Relaxed structures from a DFT study of Si substituting for Al at the coincidence interface of RuAl(110) with Ta-terminated WC-type TaN(0001)

They can include metastable forms and reference structures, such as a clean host or a free molecule. Learned potentials proposed many of the starting structures, and made any amorphous part.

A periodic cell (Al71N60Ru72SiTa80), relaxed in r2SCAN with the first 64 atoms held:
284
Lattice="5.9655 8.4365 0 -11.931 8.4365 0 0.6049 -0.4314 24.0188" pbc="T T T"
Ru -0.198 3.877 0.05
Ru 2.674 3.873 0.046
Ru -9.371 7.977 0.029
Ru 2.785 8.096 0.05
Ru 5.657 8.091 0.046
Ru -6.388 12.195 0.029
Ru -3.021 3.96 0.136
Ru -6.536 7.944 0.085
Ru -0.039 8.178 0.136
Ru -3.553 12.163 0.085
Al -7.869 5.762 0.229
Al -4.887 9.981 0.229
Al 1.196 1.733 0.281
Al -4.742 5.963 0.293
Al 4.179 5.951 0.281
Al -1.648 6.105 0.28
Al -1.759 10.181 0.293
Al 1.334 10.323 0.28
Al -1.744 1.773 0.514
Al 1.239 5.992 0.514
Al -7.832 10.123 0.498
Al -4.849 14.341 0.498
N -7.121 5.087 20.329
N -4.138 9.305 20.329
N 0.288 2.91 20.411
N 2.993 4.179 20.408
N -2.124 4.574 20.388
N 0.577 5.854 20.417
N -4.454 6.329 20.361
N -9.497 6.762 20.38
N 3.271 7.128 20.411
N -1.829 7.568 20.38
N -6.803 8.029 20.374
N 5.976 8.397 20.408
N 0.858 8.792 20.388
N -9.223 9.69 20.395
N 3.56 10.072 20.417
N -1.472 10.547 20.361
N -6.514 10.981 20.38
N 1.154 11.786 20.38
N -3.82 12.247 20.374
N -6.24 13.908 20.395
Ta -5.48 4.962 21.841
Ta -7.744 6.663 21.811
Ta -5.074 7.925 21.828
Ta -2.498 9.18 21.841
Ta -4.761 10.881 21.811
Ta -2.091 12.143 21.828
Ta -0.699 1.495 21.908
Ta 2.005 2.802 21.868
Ta -3.192 3.158 21.86
Ta -0.463 4.375 21.855
Ta 2.284 5.713 21.908
Ta -2.798 6.119 21.855
Ta 4.987 7.02 21.868
Ta -0.21 7.376 21.86
Ta -10.173 8.265 21.854
Ta 2.52 8.593 21.855
Ta -7.499 9.578 21.879
Ta 0.185 10.337 21.855
Ta -7.19 12.484 21.854
Ta -4.517 13.796 21.879
Ru -2.602 7.623 24.012
Ru 0.381 11.841 24.012
Al -4.741 3.882 2.29
Ru -6.282 5.934 2.283
Ru -3.243 5.974 2.32
Al -10.758 8.018 2.333
Al -4.775 8.024 2.268
Al -1.758 8.101 2.291
Ru -6.264 10.118 2.337
Ru -3.301 10.153 2.284
Ru -0.26 10.193 2.32
Al -7.773 12.236 2.335
Al -1.794 12.243 2.272
Ru -3.281 14.338 2.337
Ru -0.244 1.74 2.412
Al -1.72 3.863 2.391
Al 1.209 3.88 2.356
Ru -0.289 5.99 2.386
Ru 2.738 5.957 2.411
Al -7.817 8.032 2.362
Al 1.263 8.081 2.39
Al 4.193 8.098 2.359
Ru -9.309 10.164 2.392
Ru 2.694 10.208 2.386
Al -4.833 12.25 2.362
Ru -6.326 14.381 2.391
Al -4.769 5.946 4.434
Ru -9.264 8.05 4.437
Ru -6.252 8.042 4.411
Ru -3.275 8.056 4.414
Al -1.786 10.165 4.432
Ru -6.278 12.262 4.437
Ru -3.273 12.258 4.415
Ru -0.29 12.275 4.415
Al -1.777 1.746 4.511
Al 1.196 1.741 4.545
Ru 2.689 3.841 4.461
Ru -3.27 3.854 4.452
Ru -0.288 3.86 4.482
Al -7.751 5.934 4.45
Al -1.784 5.964 4.504
Al 1.206 5.965 4.513
Al 4.174 5.96 4.54
Ru -0.287 8.072 4.452
Ru 2.693 8.078 4.482
Ru 5.677 8.062 4.463
Al -7.753 10.152 4.469
Al -4.773 10.153 4.455
Al 1.199 10.182 4.504
Al -4.77 14.369 4.465
Al -7.753 8.022 6.471
Al -4.779 8.048 6.533
Al -1.786 8.046 6.549
Al -7.742 12.312 6.532
Al -4.776 12.26 6.497
Al -1.79 12.264 6.53
Ru -0.298 1.75 6.617
Al -4.768 3.828 6.551
Al 1.204 3.85 6.572
Al -1.791 3.854 6.603
Ru -6.266 5.935 6.559
Ru -3.288 5.942 6.589
Ru -0.287 5.96 6.626
Ru 2.68 5.966 6.627
Al -10.718 8.075 6.559
Al 1.192 8.073 6.604
Al 4.182 8.069 6.568
Ru -3.287 10.149 6.55
Ru -9.193 10.177 6.619
Ru -6.289 10.155 6.601
Ru -0.305 10.16 6.588
Ru 2.696 10.178 6.626
Ru -6.234 14.393 6.588
Ru -3.281 14.377 6.572
Al -4.847 5.931 8.647
Ru -9.165 8.11 8.639
Ru -6.346 8.107 8.634
Al -1.856 10.142 8.644
Ru -6.238 12.22 8.635
Ru -3.342 12.274 8.627
Al 1.23 1.752 8.663
Ru -3.305 3.836 8.742
Ru 2.723 3.826 8.67
Ru -0.262 3.874 8.723
Al -7.763 5.923 8.674
Al -1.798 5.919 8.747
Al 4.248 5.956 8.662
Ru -3.285 8.006 8.669
Ru -0.323 8.051 8.742
Ru 2.718 8.087 8.725
Ru 5.678 8.089 8.669
Al -4.747 10.127 8.675
Al 1.184 10.138 8.747
Si -7.732 10.212 8.668
Ru -0.3 12.23 8.67
Al -4.748 14.42 8.689
Al -1.765 1.776 8.761
Al 1.224 5.987 8.762
Al -4.846 8.013 10.51
Al -10.69 8.096 10.527
Al -1.864 12.235 10.512
Al -7.711 12.324 10.549
Al -1.768 3.861 10.741
Al 1.213 8.08 10.74
Al -4.767 12.272 10.739
Al -4.888 3.649 10.786
Al 1.333 3.991 10.759
Al -1.906 7.868 10.787
Al -7.746 8.045 10.767
Al 4.315 8.212 10.766
Ru -0.043 1.854 10.915
Ru -3.558 5.84 10.926
Ru 2.936 6.07 10.908
Ru -0.577 10.058 10.929
Ru -9.134 10.188 10.947
Ru -6.284 10.187 10.941
Ru -6.384 5.864 10.986
Ru -0.226 5.943 11.04
Ru -3.405 10.082 10.989
Ru 2.756 10.162 11.042
Ru -6.164 14.414 10.984
Ru -3.288 14.413 10.974
Ta -5.112 7.896 13.147
Ta -10.243 8.254 13.147
Ta -2.128 12.112 13.149
Ta -0.803 1.467 13.211
Ta 1.929 2.691 13.199
Ta -3.091 3.264 13.21
Ta -0.41 4.421 13.203
Ta -5.356 4.97 13.22
Ta 2.179 5.684 13.209
Ta -2.685 6.224 13.205
Ta -7.786 6.583 13.184
Ta 4.906 6.911 13.207
Ta -0.108 7.482 13.21
Ta 2.57 8.642 13.204
Ta -2.374 9.188 13.221
Ta -7.539 9.564 13.171
Ta 0.297 10.443 13.206
Ta -4.806 10.801 13.177
Ta -7.263 12.473 13.156
Ta -4.558 13.778 13.174
N -7.108 5.079 14.648
N -6.834 8.014 14.635
N 5.947 8.387 14.649
N -4.126 9.298 14.646
N -9.255 9.667 14.642
N -6.549 10.939 14.636
N -3.851 12.23 14.635
N -6.272 13.886 14.646
N -3.567 15.156 14.636
N 0.264 2.881 14.675
N -4.734 3.39 14.709
N 2.963 4.169 14.651
N -2.067 4.628 14.689
N 0.557 5.868 14.682
N -4.415 6.34 14.653
N 3.244 7.1 14.678
N -1.752 7.608 14.708
N 0.914 8.846 14.69
N 3.539 10.087 14.682
N -1.432 10.557 14.654
Ta -0.705 1.501 16.097
Ta 1.981 2.774 16.084
Ta -3.07 3.216 16.101
Ta -0.399 4.46 16.099
Ta -5.443 4.926 16.085
Ta 2.277 5.719 16.097
Ta -2.761 6.182 16.092
Ta -7.836 6.609 16.064
Ta 4.964 6.993 16.086
Ta -0.088 7.434 16.1
Ta -5.144 7.881 16.054
Ta -10.242 8.264 16.061
Ta 2.584 8.679 16.099
Ta -2.461 9.144 16.085
Ta -7.547 9.545 16.067
Ta 0.222 10.4 16.093
Ta -4.853 10.827 16.062
Ta -2.161 12.099 16.054
Ta -7.26 12.483 16.063
Ta -4.565 13.763 16.068
N 0.295 2.91 17.54
N 2.986 4.185 17.532
N -2.083 4.612 17.537
N -7.141 5.061 17.503
N 0.597 5.867 17.542
N -4.457 6.329 17.514
N 3.277 7.128 17.54
N -1.779 7.579 17.53
N -6.838 8.018 17.504
N 5.969 8.403 17.532
N 0.899 8.831 17.537
N -4.159 9.279 17.503
N -9.237 9.676 17.519
N 3.58 10.085 17.542
N -1.474 10.547 17.514
N -6.552 10.956 17.509
N 1.204 11.797 17.531
N -3.856 12.235 17.504
N -6.254 13.895 17.52
N -3.569 15.174 17.51
Ta -7.831 6.616 18.939
Ta -5.145 7.881 18.942
Ta -4.849 10.834 18.939
Ta -2.162 12.099 18.942
Ta -0.701 1.505 18.995
Ta 1.992 2.781 18.975
Ta -3.088 3.194 18.977
Ta -0.405 4.459 18.982
Ta -5.451 4.919 18.953
Ta 2.282 5.723 18.995
Ta -2.78 6.162 18.965
Ta 4.975 6.999 18.975
Ta -0.106 7.412 18.977
Ta -10.228 8.283 18.963
Ta 2.578 8.677 18.982
Ta -2.468 9.137 18.953
Ta -7.535 9.562 18.967
Ta 0.203 10.38 18.966
Ta -7.246 12.501 18.963
Ta -4.552 13.78 18.967

A periodic cell (Al71N60Ru72SiTa80), relaxed in r2SCAN with the first 64 atoms held:
284
Lattice="5.9655 8.4365 0 -11.931 8.4365 0 0.6049 -0.4314 24.0188" pbc="T T T"
Ru -0.198 3.877 0.05
Ru 2.674 3.873 0.046
Ru -9.371 7.977 0.029
Ru 2.785 8.096 0.05
Ru 5.657 8.091 0.046
Ru -6.388 12.195 0.029
Ru -3.021 3.96 0.136
Ru -6.536 7.944 0.085
Ru -0.039 8.178 0.136
Ru -3.553 12.163 0.085
Al -7.869 5.762 0.229
Al -4.887 9.981 0.229
Al 1.196 1.733 0.281
Al -4.742 5.963 0.293
Al 4.179 5.951 0.281
Al -1.648 6.105 0.28
Al -1.759 10.181 0.293
Al 1.334 10.323 0.28
Al -1.744 1.773 0.514
Al 1.239 5.992 0.514
Al -7.832 10.123 0.498
Al -4.849 14.341 0.498
N -7.121 5.087 20.329
N -4.138 9.305 20.329
N 0.288 2.91 20.411
N 2.993 4.179 20.408
N -2.124 4.574 20.388
N 0.577 5.854 20.417
N -4.454 6.329 20.361
N -9.497 6.762 20.38
N 3.271 7.128 20.411
N -1.829 7.568 20.38
N -6.803 8.029 20.374
N 5.976 8.397 20.408
N 0.858 8.792 20.388
N -9.223 9.69 20.395
N 3.56 10.072 20.417
N -1.472 10.547 20.361
N -6.514 10.981 20.38
N 1.154 11.786 20.38
N -3.82 12.247 20.374
N -6.24 13.908 20.395
Ta -5.48 4.962 21.841
Ta -7.744 6.663 21.811
Ta -5.074 7.925 21.828
Ta -2.498 9.18 21.841
Ta -4.761 10.881 21.811
Ta -2.091 12.143 21.828
Ta -0.699 1.495 21.908
Ta 2.005 2.802 21.868
Ta -3.192 3.158 21.86
Ta -0.463 4.375 21.855
Ta 2.284 5.713 21.908
Ta -2.798 6.119 21.855
Ta 4.987 7.02 21.868
Ta -0.21 7.376 21.86
Ta -10.173 8.265 21.854
Ta 2.52 8.593 21.855
Ta -7.499 9.578 21.879
Ta 0.185 10.337 21.855
Ta -7.19 12.484 21.854
Ta -4.517 13.796 21.879
Ru -2.602 7.623 24.012
Ru 0.381 11.841 24.012
Al -4.739 3.883 2.291
Ru -6.282 5.934 2.283
Ru -3.242 5.974 2.32
Al -10.756 8.019 2.335
Al -4.776 8.024 2.269
Al -1.757 8.101 2.29
Ru -6.264 10.118 2.337
Ru -3.299 10.152 2.283
Ru -0.26 10.193 2.32
Al -7.773 12.237 2.334
Al -1.793 12.242 2.269
Ru -3.28 14.336 2.337
Ru -0.244 1.74 2.411
Al -1.72 3.863 2.391
Al 1.209 3.881 2.358
Ru -0.289 5.99 2.386
Ru 2.739 5.959 2.411
Al -7.817 8.031 2.363
Al 1.263 8.082 2.391
Al 4.193 8.099 2.358
Ru -9.308 10.165 2.391
Ru 2.694 10.209 2.386
Al -4.834 12.25 2.362
Ru -6.326 14.383 2.391
Al -4.768 5.944 4.433
Ru -9.262 8.047 4.438
Ru -6.253 8.04 4.413
Ru -3.273 8.055 4.413
Al -4.768 10.152 4.449
Al -1.785 10.163 4.434
Ru -6.28 12.266 4.437
Ru -3.27 12.258 4.411
Ru -0.289 12.273 4.413
Al -1.775 1.748 4.514
Al 1.192 1.743 4.538
Ru 2.692 3.845 4.462
Ru -3.268 3.854 4.456
Ru -0.289 3.862 4.484
Al -7.749 5.934 4.451
Al -1.783 5.964 4.505
Al 1.208 5.966 4.512
Al 4.173 5.961 4.54
Ru -0.287 8.071 4.453
Ru 2.694 8.081 4.482
Ru 5.676 8.063 4.462
Al -7.753 10.152 4.465
Al 1.199 10.182 4.502
Al -4.77 14.37 4.463
Al -7.751 8.048 6.494
Al -4.771 8.041 6.53
Al -4.769 12.267 6.489
Al -1.788 12.261 6.527
Ru -0.295 1.758 6.623
Al -4.766 3.828 6.554
Al -1.788 3.855 6.616
Al 1.198 3.857 6.573
Ru -6.264 5.929 6.558
Ru -3.288 5.935 6.592
Ru -0.283 5.96 6.626
Ru 2.683 5.972 6.624
Al -1.784 8.045 6.55
Al -10.724 8.075 6.556
Al 1.194 8.074 6.606
Al 4.181 8.077 6.57
Ru -3.285 10.148 6.554
Ru -9.221 10.181 6.587
Ru -6.259 10.156 6.566
Ru -0.302 10.158 6.59
Ru 2.692 10.184 6.626
Al -7.74 12.292 6.553
Ru -6.236 14.399 6.585
Ru -3.277 14.376 6.566
Ru -6.316 8.044 8.629
Ru -9.19 8.059 8.635
Al -1.858 10.141 8.646
Ru -6.204 12.275 8.63
Ru -3.337 12.265 8.624
Al -1.763 1.761 8.736
Al 1.259 1.759 8.671
Ru 2.691 3.883 8.67
Al -7.763 5.907 8.675
Al -4.832 5.914 8.655
Al -1.797 5.937 8.723
Al 4.249 5.972 8.665
Ru -3.281 8.007 8.671
Ru -0.32 8.059 8.749
Ru 2.715 8.087 8.733
Ru 5.676 8.101 8.674
Al -4.781 10.121 8.677
Al -7.73 10.2 8.69
Ru -0.295 12.223 8.67
Al -4.747 14.423 8.691
Ru -3.275 3.827 8.794
Ru -0.291 3.88 8.773
Al 1.21 5.994 8.767
Al 1.192 10.141 8.751
Al -4.834 7.998 10.517
Al -10.698 8.117 10.535
Al -1.866 12.237 10.512
Al -7.702 12.32 10.529
Si -1.764 3.856 10.703
Al -7.741 8.06 10.743
Al 1.211 8.082 10.745
Al -4.759 12.279 10.742
Al -4.927 3.646 10.794
Al 1.373 4.01 10.777
Al -1.908 7.864 10.791
Al 4.32 8.229 10.777
Ru -0.069 1.916 10.926
Ru -3.519 5.793 10.937
Ru 2.942 6.088 10.92
Ru -0.581 10.056 10.931
Ru -6.376 5.868 10.985
Ru -0.285 5.896 11.027
Ru -3.405 10.078 10.991
Ru -9.152 10.198 10.987
Ru -6.269 10.197 10.982
Ru 2.807 10.217 11.026
Ru -6.162 14.423 10.99
Ru -3.285 14.419 10.981
Ta -2.124 12.114 13.149
Ta -0.804 1.451 13.221
Ta 1.916 2.688 13.209
Ta -3.079 3.267 13.189
Ta -0.429 4.405 13.181
Ta -5.351 4.973 13.221
Ta 2.175 5.68 13.211
Ta -2.69 6.244 13.217
Ta -7.786 6.586 13.181
Ta 4.901 6.906 13.209
Ta -0.109 7.479 13.207
Ta -5.11 7.896 13.151
Ta -10.246 8.248 13.153
Ta 2.568 8.64 13.201
Ta -2.372 9.19 13.222
Ta -7.544 9.561 13.177
Ta 0.302 10.444 13.206
Ta -4.804 10.806 13.181
Ta -7.267 12.469 13.152
Ta -4.56 13.778 13.177
N -7.106 5.08 14.646
N -6.834 8.014 14.638
N -4.125 9.3 14.648
N -9.257 9.665 14.648
N -6.551 10.939 14.638
N -3.851 12.231 14.638
N -6.274 13.884 14.648
N -3.567 15.156 14.639
N 0.257 2.879 14.677
N -4.73 3.391 14.702
N 2.96 4.166 14.652
N -2.068 4.63 14.682
N 0.551 5.866 14.678
N -4.414 6.341 14.659
N 3.24 7.099 14.676
N -1.75 7.612 14.711
N 5.945 8.383 14.655
N 0.914 8.845 14.687
N 3.538 10.086 14.68
N -1.429 10.559 14.654
Ta -0.707 1.5 16.099
Ta 1.979 2.773 16.087
Ta -3.07 3.215 16.095
Ta -0.4 4.46 16.094
Ta -5.442 4.926 16.085
Ta 2.274 5.718 16.097
Ta -2.76 6.183 16.094
Ta -7.835 6.608 16.064
Ta 4.962 6.991 16.088
Ta -0.088 7.434 16.099
Ta -5.143 7.882 16.056
Ta -10.243 8.263 16.064
Ta 2.583 8.678 16.097
Ta -2.459 9.146 16.087
Ta -7.548 9.545 16.069
Ta 0.224 10.401 16.091
Ta -4.853 10.827 16.064
Ta -2.16 12.1 16.054
Ta -7.262 12.482 16.063
Ta -4.565 13.763 16.069
N 0.293 2.91 17.54
N 2.984 4.185 17.532
N -2.083 4.612 17.535
N -7.14 5.061 17.503
N 0.596 5.866 17.54
N -4.456 6.329 17.515
N 3.276 7.128 17.54
N -1.778 7.579 17.531
N -6.838 8.017 17.506
N 5.968 8.402 17.533
N 0.899 8.83 17.536
N -4.158 9.28 17.504
N -9.237 9.676 17.521
N 3.579 10.085 17.541
N -1.473 10.548 17.514
N -6.552 10.956 17.511
N 1.205 11.797 17.529
N -3.855 12.236 17.505
N -6.255 13.894 17.521
N -3.569 15.173 17.511
Ta -7.831 6.616 18.939
Ta -5.145 7.881 18.942
Ta -4.848 10.834 18.939
Ta -2.162 12.099 18.942
Ta -0.702 1.505 18.996
Ta 1.991 2.781 18.975
Ta -3.088 3.194 18.976
Ta -0.405 4.459 18.981
Ta -5.451 4.919 18.953
Ta 2.281 5.723 18.995
Ta -2.779 6.162 18.966
Ta 4.974 6.999 18.976
Ta -0.106 7.412 18.976
Ta -10.229 8.283 18.964
Ta 2.577 8.677 18.982
Ta -2.468 9.137 18.953
Ta -7.535 9.562 18.968
Ta 0.203 10.38 18.965
Ta -7.246 12.501 18.964
Ta -4.552 13.78 18.968

A slab (Al71N60Ru72SiTa80), relaxed in r2SCAN with the first 64 atoms held:
284
Lattice="5.9655 8.4365 0 -11.931 8.4365 0 0 0 34.61" pbc="T T F"
N -7.121 5.087 13.635
N -4.138 9.305 13.635
N 0.288 2.91 13.717
N -2.124 4.574 13.695
N 0.577 5.854 13.723
N -4.454 6.329 13.667
N -9.497 6.762 13.686
N 3.271 7.128 13.717
N -1.829 7.568 13.686
N -6.803 8.029 13.68
N 0.858 8.792 13.695
N -9.223 9.69 13.701
N 3.56 10.072 13.723
N -1.472 10.547 13.667
N -6.514 10.981 13.686
N 1.154 11.786 13.686
N -3.82 12.247 13.68
N -8.938 12.615 13.714
N -6.24 13.908 13.701
N -5.955 16.833 13.714
Ta -5.48 4.962 15.148
Ta -7.744 6.663 15.117
Ta -5.074 7.925 15.134
Ta -2.498 9.18 15.148
Ta -4.761 10.881 15.117
Ta -2.091 12.143 15.134
Ta -0.699 1.495 15.214
Ta -3.192 3.158 15.166
Ta -0.463 4.375 15.161
Ta 2.284 5.713 15.214
Ta -2.798 6.119 15.161
Ta -0.21 7.376 15.166
Ta -10.173 8.265 15.16
Ta 2.52 8.593 15.161
Ta -7.499 9.578 15.185
Ta 0.185 10.337 15.161
Ta -9.926 11.238 15.174
Ta -7.19 12.484 15.16
Ta -4.517 13.796 15.185
Ta -6.944 15.456 15.174
Ru -2.602 7.623 17.318
Ru 0.381 11.841 17.318
Ru 0.407 3.446 17.375
Ru -8.766 7.546 17.354
Ru -5.931 7.513 17.41
Ru 3.39 7.664 17.375
Ru -2.948 11.731 17.41
Ru -5.783 11.764 17.354
Ru -8.652 11.877 17.371
Ru -5.669 16.095 17.371
Ru -2.416 3.528 17.461
Ru 0.566 7.746 17.461
Al -7.264 5.331 17.554
Al -4.137 5.532 17.618
Al -1.043 5.674 17.604
Al -4.282 9.549 17.554
Al -10.13 9.738 17.606
Al -1.155 9.75 17.618
Al 1.939 9.892 17.604
Al -7.148 13.956 17.606
Al -1.139 1.342 17.839
Al 1.844 5.56 17.839
Al -7.227 9.692 17.823
Al -4.244 13.91 17.823
Ta -0.691 1.522 6.522
Ta -3.074 3.207 6.514
Ta -0.391 4.473 6.52
Ta -5.459 4.899 6.502
Ta 2.292 5.741 6.522
Ta -2.775 6.161 6.507
Ta -7.848 6.593 6.502
Ta -0.091 7.425 6.514
Ta -5.162 7.855 6.5
Ta -10.237 8.279 6.515
Ta 2.591 8.691 6.52
Ta -2.476 9.117 6.502
Ta -7.552 9.546 6.509
Ta 0.208 10.379 6.507
Ta -4.865 10.811 6.502
Ta -9.939 11.228 6.52
Ta -2.179 12.074 6.5
Ta -7.254 12.497 6.515
Ta -4.569 13.764 6.509
Ta -6.956 15.446 6.52
N 0.303 2.928 7.991
N -2.081 4.614 7.983
N 0.602 5.879 7.989
N -4.464 6.308 7.97
N 3.286 7.146 7.991
N -1.781 7.57 7.975
N -6.851 8.002 7.971
N 0.902 8.832 7.983
N -4.166 9.265 7.968
N -9.24 9.685 7.984
N 3.585 10.097 7.989
N -1.481 10.527 7.97
N -6.555 10.953 7.977
N 1.202 11.788 7.975
N -3.868 12.22 7.971
N -8.943 12.634 7.989
N -1.183 13.483 7.968
N -6.258 13.903 7.984
N -3.572 15.171 7.977
N -5.961 16.852 7.989
Ta -0.691 1.524 9.4
Ta -3.075 3.209 9.39
Ta -0.392 4.474 9.396
Ta -5.456 4.905 9.374
Ta 2.292 5.742 9.4
Ta -2.774 6.166 9.381
Ta -7.841 6.6 9.374
Ta -0.092 7.428 9.39
Ta -5.157 7.863 9.372
Ta -10.232 8.282 9.391
Ta 2.591 8.692 9.396
Ta -2.473 9.124 9.374
Ta -7.545 9.551 9.384
Ta 0.209 10.384 9.381
Ta -4.859 10.818 9.374
Ta -9.936 11.23 9.397
Ta -2.174 12.081 9.372
Ta -7.249 12.5 9.391
Ta -4.562 13.769 9.384
Ta -6.953 15.448 9.397
N 0.299 2.922 10.847
N -2.086 4.61 10.834
N -7.142 5.055 10.811
N 0.6 5.873 10.843
N -4.462 6.313 10.817
N 3.282 7.14 10.847
N -1.784 7.57 10.825
N -6.844 8.014 10.819
N 0.896 8.828 10.834
N -4.16 9.273 10.811
N -9.232 9.688 10.838
N 3.583 10.091 10.843
N -1.479 10.532 10.817
N -6.551 10.957 10.827
N 1.199 11.788 10.825
N -3.861 12.232 10.819
N -8.943 12.635 10.845
N -6.249 13.906 10.838
N -3.568 15.175 10.827
N -5.96 16.853 10.845
Ta -7.831 6.614 12.25
Ta -4.848 10.832 12.25
Ta -0.7 1.511 12.303
Ta -3.09 3.194 12.278
Ta -0.406 4.463 12.286
Ta -5.453 4.913 12.256
Ta 2.282 5.729 12.303
Ta -2.781 6.159 12.267
Ta -0.107 7.413 12.278
Ta -5.145 7.876 12.25
Ta -10.227 8.287 12.277
Ta 2.577 8.681 12.286
Ta -2.47 9.131 12.256
Ta -7.533 9.563 12.28
Ta 0.201 10.377 12.267
Ta -9.938 11.224 12.286
Ta -2.163 12.094 12.25
Ta -7.244 12.506 12.277
Ta -4.55 13.781 12.28
Ta -6.955 15.442 12.286
Al -4.138 3.447 19.61
Ru -5.681 5.501 19.606
Ru -2.642 5.54 19.636
Al -4.177 7.591 19.597
Al -1.155 7.665 19.608
Ru -2.699 9.721 19.606
Ru 0.341 9.759 19.636
Al -1.194 11.809 19.6
Ru 0.361 1.295 19.73
Al -1.114 3.426 19.716
Al 1.817 3.437 19.68
Ru 3.344 5.513 19.73
Ru 0.318 5.552 19.703
Al -10.146 7.581 19.67
Al -7.215 7.592 19.695
Al 1.871 7.645 19.713
Al 4.8 7.655 19.678
Ru -8.699 9.722 19.715
Ru -5.662 9.68 19.665
Ru 3.301 9.771 19.703
Al -7.162 11.799 19.672
Al -4.232 11.811 19.698
Ru -5.716 13.94 19.716
Ru -2.68 13.897 19.665
Al -4.166 5.513 21.746
Ru -2.669 7.622 21.735
Al -1.181 9.73 21.742
Ru 0.314 11.841 21.74
Al -1.166 1.304 21.816
Ru -2.674 3.411 21.771
Ru 0.326 3.415 21.803
Al -7.146 5.495 21.776
Al -1.185 5.52 21.799
Al 1.816 5.522 21.817
Ru -8.654 7.599 21.786
Ru -5.656 7.604 21.757
Ru 0.312 7.63 21.767
Ru 3.308 7.633 21.802
Al -7.156 9.709 21.794
Al -4.161 9.713 21.778
Al 1.796 9.739 21.802
Ru -8.637 11.829 21.796
Ru -5.668 11.817 21.79
Ru -2.673 11.822 21.762
Al -4.171 13.926 21.797
Ru -5.655 16.047 21.795
Al -10.132 9.724 21.856
Al -7.149 13.942 21.855
Ru 0.306 1.29 23.933
Al -4.171 3.399 23.874
Al -1.182 3.405 23.891
Al 1.808 3.396 23.911
Ru -5.655 5.507 23.887
Ru -2.677 5.51 23.893
Ru 0.312 5.512 23.914
Ru 3.29 5.508 23.933
Al -10.135 7.608 23.899
Al -7.151 7.603 23.872
Al -4.159 7.615 23.855
Al -1.181 7.615 23.86
Al 1.804 7.624 23.886
Al 4.79 7.614 23.908
Ru -8.631 9.716 23.928
Ru -5.661 9.711 23.9
Ru -2.661 9.72 23.886
Ru 0.3 9.728 23.896
Ru 3.296 9.733 23.911
Al -7.149 11.828 23.905
Al -4.162 11.819 23.886
Al -1.176 11.833 23.868
Ru -5.649 13.932 23.925
Ru -2.673 13.93 23.904
Al -1.189 1.288 26.023
Ru -2.675 3.405 25.989
Ru 0.305 3.397 25.999
Al -7.144 5.5 26.011
Al -4.168 5.49 25.978
Al -1.184 5.51 26.016
Al 1.798 5.502 26.027
Ru -8.64 7.604 25.982
Ru -5.642 7.606 25.979
Ru -2.684 7.612 25.976
Ru 0.311 7.619 25.973
Ru 3.292 7.614 25.996
Al -10.128 9.72 26.03
Al -7.141 9.711 26.029
Al -4.16 9.73 25.975
Al -1.184 9.719 26.013
Al 1.801 9.727 26.003
Ru -8.634 11.828 26.007
Ru -5.653 11.818 25.998
Ru -2.667 11.821 25.987
Ru 0.306 11.833 25.984
Al -7.142 13.935 26.026
Al -4.161 13.931 26.016
Ru -5.656 16.047 26.004
Si -4.162 7.606 27.932
Ru 0.294 1.291 28.111
Al -4.164 3.435 28.066
Al -1.207 3.425 28.081
Al 1.798 3.388 28.087
Ru 0.31 5.499 28.11
Ru 3.302 5.485 28.111
Ru -5.624 5.583 28.09
Ru -2.711 5.599 28.092
Al -10.135 7.611 28.081
Al -7.2 7.601 28.071
Al -1.126 7.618 28.067
Al 1.806 7.604 28.072
Al 4.781 7.606 28.086
Ru -5.611 9.616 28.098
Ru -2.705 9.63 28.09
Ru -8.64 9.717 28.116
Ru 0.325 9.736 28.095
Ru 3.282 9.733 28.105
Al -7.122 11.79 28.09
Al -4.161 11.784 28.07
Al -1.179 11.824 28.077
Ru -5.646 13.919 28.111
Ru -2.681 13.916 28.102
